Relaxed crystal structures

Re9Ge (Amm2), relaxed in r2SCAN:
{"group": "Amm2", "cell": {"a": 4.434, "b": 13.756, "c": 4.792}, "sites": [["Ge", "2a", 0, 0, 0], ["Re", "4d", 0, 0.1994, -0.0099], ["Re", "4d", 0, 0.3978, -0.0025], ["Re", "2b", 0.5, 0, 0.321], ["Re", "4e", 0.5, 0.2006, 0.3307], ["Re", "4e", 0.5, 0.4015, 0.3307]]}

W7Ge (Im-3m), relaxed in r2SCAN:
{"group": "Im-3m", "cell": {"a": 6.311}, "sites": [["Ge", "2a", 0, 0, 0], ["W", "6b", 0, 0.5, 0.5], ["W", "8c", 0.25, 0.25, 0.25]]}

Os2VGe (Fm-3m), relaxed in r2SCAN:
{"group": "Fm-3m", "cell": {"a": 6.025}, "sites": [["Ge", "4a", 0, 0, 0], ["V", "4b", 0.5, 0.5, 0.5], ["Os", "8c", 0.25, 0.25, 0.25]]}

VReOsGe (F-43m), relaxed in r2SCAN:
{"group": "F-43m", "cell": {"a": 6.036}, "sites": [["Ge", "4a", 0, 0, 0], ["V", "4b", 0.5, 0.5, 0.5], ["Os", "4c", 0.25, 0.25, 0.25], ["Re", "4d", 0.75, 0.75, 0.75]]}

Tc9Ge (Amm2), relaxed in r2SCAN:
{"group": "Amm2", "cell": {"a": 4.374, "b": 13.637, "c": 4.75}, "sites": [["Ge", "2a", 0, 0, 0], ["Tc", "4d", 0, 0.2003, -0.0078], ["Tc", "4d", 0, 0.3978, -0.0011], ["Tc", "2b", 0.5, 0, 0.3174], ["Tc", "4e", 0.5, 0.2018, 0.3346], ["Tc", "4e", 0.5, 0.401, 0.3293]]}

Re5Tc4Ge (Amm2), relaxed in r2SCAN:
{"group": "Amm2", "cell": {"a": 4.406, "b": 13.728, "c": 4.767}, "sites": [["Ge", "2a", 0, 0, 0], ["Re", "4d", 0, 0.2003, -0.0084], ["Tc", "4d", 0, 0.3991, -0.0008], ["Re", "2b", 0.5, 0, 0.3242], ["Re", "4e", 0.5, 0.2011, 0.3345], ["Tc", "4e", 0.5, 0.4029, 0.3338]]}

Re2Tc5Os2Ge (Amm2), relaxed in r2SCAN:
{"group": "Amm2", "cell": {"a": 4.378, "b": 13.658, "c": 4.755}, "sites": [["Ge", "2a", 0, 0, 0], ["Re", "4d", 0, 0.2, -0.0029], ["Tc", "4d", 0, 0.3983, -0.0005], ["Tc", "2b", 0.5, 0, 0.32], ["Os", "4e", 0.5, 0.2009, 0.3308], ["Tc", "4e", 0.5, 0.4025, 0.3333]]}

Re4Tc4OsGe (Amm2), relaxed in r2SCAN:
{"group": "Amm2", "cell": {"a": 4.382, "b": 13.744, "c": 4.768}, "sites": [["Ge", "2a", 0, 0, 0], ["Re", "4d", 0, 0.2001, -0.0148], ["Tc", "4d", 0, 0.3983, -0.0027], ["Os", "2b", 0.5, 0, 0.3151], ["Re", "4e", 0.5, 0.2002, 0.3281], ["Tc", "4e", 0.5, 0.4029, 0.3241]]}

Re4Tc5Ge (Amm2), relaxed in r2SCAN:
{"group": "Amm2", "cell": {"a": 4.398, "b": 13.728, "c": 4.76}, "sites": [["Ge", "2a", 0, 0, 0], ["Re", "4d", 0, 0.2, -0.0085], ["Tc", "4d", 0, 0.3989, -0.0007], ["Tc", "2b", 0.5, 0, 0.3182], ["Re", "4e", 0.5, 0.2009, 0.3347], ["Tc", "4e", 0.5, 0.4027, 0.33]]}

Re3Tc5OsGe (Pm), relaxed in r2SCAN:
{"group": "Pm", "cell": {"a": 4.76, "b": 4.384, "c": 7.252, "beta": 109.2}, "sites": [["Ge", "1a", 0, 0, 0], ["Re", "1a", 0.1942, 0, 0.3987], ["Re", "1a", 0.7922, 0, 0.5992], ["Tc", "1a", 0.3974, 0, 0.798], ["Tc", "1a", 0.5997, 0, 0.2031], ["Tc", "1b", 0.3209, 0.5, 0.0032], ["Os", "1b", 0.532, 0.5, 0.402], ["Re", "1b", 0.1315, 0.5, 0.5978], ["Tc", "1b", 0.7349, 0.5, 0.8063], ["Tc", "1b", 0.9289, 0.5, 0.1955]]}

Re3Tc5OsGe (Pmn21), relaxed in r2SCAN:
{"group": "Pmn2_1", "cell": {"a": 4.385, "b": 4.753, "c": 13.715}, "sites": [["Ge", "2a", 0, 0.5829, 0], ["Tc", "2a", 0, 0.0858, 0.1005], ["Tc", "2a", 0, 0.0849, 0.9006], ["Re", "2a", 0, 0.5801, 0.2], ["Re", "2a", 0, 0.5779, 0.7988], ["Tc", "2a", 0, 0.0972, 0.5015], ["Tc", "2a", 0, 0.5832, 0.6], ["Tc", "2a", 0, 0.5845, 0.4007], ["Os", "2a", 0, 0.0819, 0.7017], ["Re", "2a", 0, 0.0808, 0.2991]]}

Re3Tc5OsGe (Amm2), relaxed in r2SCAN:
{"group": "Amm2", "cell": {"a": 4.363, "b": 2.791, "c": 23.526}, "sites": [["Ge", "2a", 0, 0, 0], ["Re", "2a", 0, 0, 0.2012], ["Tc", "2a", 0, 0, 0.4037], ["Tc", "2a", 0, 0, 0.6024], ["Re", "2a", 0, 0, 0.8036], ["Tc", "2b", 0.5, 0, 0.0674], ["Os", "2b", 0.5, 0, 0.2696], ["Tc", "2b", 0.5, 0, 0.4689], ["Re", "2b", 0.5, 0, 0.6682], ["Tc", "2b", 0.5, 0, 0.8692]]}
